Relaxed point defects in Si2H2S3 (Pnma)

Each is one defect in a periodic cell, named by the atoms that it adds and removes. Nearby atoms may have rearranged, and its site needn't be the most stable one. Unless it was free, the lattice is the bulk crystal's, which may come from another functional.

P in place of one S atom (H16PS23Si16, charge -1), loosely relaxed in r2SCAN+rVV10:
56
Lattice="-8.9149 -5.9959 0 8.9149 -5.9959 0 0 -5.9959 9.8503" pbc="T T T"
S -5.958 -7.503 0.213
S 2.957 -7.495 0.214
S -1.047 -7.506 0.636
S -1.036 -1.485 0.638
Si -2.36 -5.828 1.151
Si -2.354 -3.159 1.154
Si -2.248 -9.099 1.303
Si 6.671 -5.891 1.303
H -3.426 -8.579 2.025
H 5.513 -8.493 1.971
H -3.413 -6.487 1.964
H 5.494 -6.416 2.023
S 3.272 -10.492 2.44
S -1.272 -4.497 2.445
S 3.234 -4.497 2.418
S -1.17 -10.491 2.514
H 1.006 -12.434 2.917
H 1.007 -8.551 2.916
H 0.978 -6.444 2.919
H 0.979 -2.549 2.918
Si 2.169 -11.873 3.63
Si -6.773 -9.11 3.625
Si 2.17 -9.112 3.63
Si 2.141 -5.878 3.626
S -5.535 -7.505 4.3
S 3.377 -7.483 4.301
S -1.569 -13.474 4.735
S -1.564 -7.522 4.729
S 1.516 -4.495 5.149
S 1.537 -10.493 5.152
S -3.374 -10.494 5.547
S 5.525 -10.501 5.569
Si 6.744 -8.88 6.236
Si -2.167 -6.124 6.235
Si -2.174 -12.1 6.285
Si -2.171 -8.89 6.286
H -0.999 -15.443 6.928
H -0.996 -5.551 6.925
H -1 -11.532 6.971
H -0.996 -9.461 6.968
S 1.208 -7.497 7.348
S 1.211 -13.495 7.35
S -3.239 -13.511 7.474
S -3.235 -7.481 7.488
H -5.439 -11.563 7.8
H 3.449 -11.544 7.84
H -5.435 -9.432 7.804
H 3.446 -9.447 7.835
Si 2.332 -14.877 8.545
Si -6.585 -12.113 8.544
Si 2.293 -12.11 8.559
Si 2.291 -8.882 8.557
S 1.116 -16.492 9.229
S 1.067 -10.496 9.226
P -3.039 -10.488 9.429
S 6.018 -10.493 9.644

P in place of one S atom (H16PS23Si16, charge +1), loosely relaxed in r2SCAN+rVV10:
56
Lattice="-8.9149 -5.9959 0 8.9149 -5.9959 0 0 -5.9959 9.8503" pbc="T T T"
S -6.063 -7.615 0.261
P -0.816 -1.562 0.293
S 2.519 -7.617 0.402
Si -1.15 -11.363 0.511
S -1.183 -7.214 0.766
Si -2.531 -2.836 1.095
Si -2.272 -8.959 1.301
Si -2.55 -5.644 1.288
H 5.242 -8.037 1.591
H -0.148 -1.575 1.553
H -3.708 -6.304 1.921
H -3.492 -8.627 2.055
S 3.05 -10.497 2.393
S -1.001 -10.362 2.351
S 3.245 -4.481 2.435
S -1.621 -4.162 2.516
H 0.985 -6.417 2.948
H 0.982 -2.573 3.02
H 0.901 -12.46 3.132
H 0.918 -8.481 3.121
Si 2.173 -5.881 3.641
Si 2.114 -11.873 3.736
Si -6.742 -9.12 3.696
Si 2.124 -9.087 3.709
S 3.441 -7.496 4.223
S -5.544 -7.481 4.367
S -1.646 -13.465 4.705
S -1.597 -7.445 4.777
S 1.563 -4.528 5.198
S 1.572 -10.473 5.262
S -3.39 -10.435 5.513
S 5.408 -10.482 5.633
Si -2.23 -12.077 6.232
Si 6.641 -8.842 6.233
Si -2.199 -8.847 6.288
Si -2.254 -6.078 6.289
H -1.103 -15.41 6.924
H -1.066 -11.528 6.954
H -1.039 -9.414 7.004
H -1.092 -5.507 7.003
S 1.383 -7.668 7.201
S 0.991 -13.565 7.383
S -3.326 -13.44 7.465
S -3.286 -7.48 7.544
H 3.292 -11.744 8.046
H -5.552 -11.507 7.985
H 3.458 -9.681 8.028
H -5.769 -9.563 8.049
Si -6.647 -12.313 8.543
Si 2.26 -9.037 8.594
Si 1.983 -14.907 8.672
Si 2.046 -12.214 8.678
S 0.814 -16.747 9.106
S 0.888 -10.532 9.253
S -3.147 -10.341 9.529
S 6.201 -10.271 9.462

P in place of one S atom (H16PS23Si16, atomic moments summing to 0.5 μB), loosely relaxed in r2SCAN+rVV10:
56
Lattice="-8.9149 -5.9959 0 8.9149 -5.9959 0 0 -5.9959 9.8503" pbc="T T T"
S -6.004 -7.502 0.229
S 2.911 -7.494 0.228
S -1.105 -7.492 0.641
S -1.103 -1.494 0.642
Si -2.316 -9.112 1.29
Si 6.599 -5.871 1.289
Si -2.342 -5.894 1.368
Si -2.34 -3.092 1.37
H -3.498 -8.576 1.99
H 5.37 -8.496 1.994
H -3.547 -6.485 1.991
H 5.417 -6.407 1.989
S 3.245 -10.489 2.383
S 3.225 -4.494 2.408
S -1.236 -10.489 2.512
P -1.202 -4.494 2.677
H 1.01 -12.441 2.894
H 1.01 -8.538 2.894
H 0.988 -6.424 2.992
H 0.989 -2.564 2.99
Si 2.169 -11.87 3.605
Si 2.169 -9.108 3.605
Si -6.728 -9.106 3.658
Si 2.186 -5.876 3.659
S -5.504 -7.475 4.283
S 3.409 -7.507 4.285
S -1.473 -13.423 4.665
S -1.473 -7.566 4.663
S 1.541 -10.489 5.128
S 1.64 -4.493 5.208
S 5.667 -10.495 5.319
S -3.41 -10.495 5.58
Si 6.815 -8.867 6.123
Si -2.098 -6.127 6.122
Si -2.165 -12.106 6.219
Si -2.165 -8.884 6.218
H -0.954 -5.545 6.848
H -0.956 -15.443 6.85
H -1.02 -11.547 6.961
H -1.019 -9.442 6.959
S 1.207 -13.496 7.338
S 1.206 -7.494 7.338
S -3.24 -13.552 7.365
S -3.237 -7.436 7.366
H -5.455 -11.553 7.854
H 3.437 -11.545 7.851
H -5.455 -9.438 7.853
H 3.437 -9.446 7.85
Si 2.29 -14.875 8.557
Si -6.625 -12.112 8.558
Si 2.276 -12.111 8.56
Si 2.276 -8.879 8.56
S 1.06 -16.491 9.214
S 1.044 -10.495 9.222
S 6.009 -10.489 9.599
S -2.868 -10.488 9.672
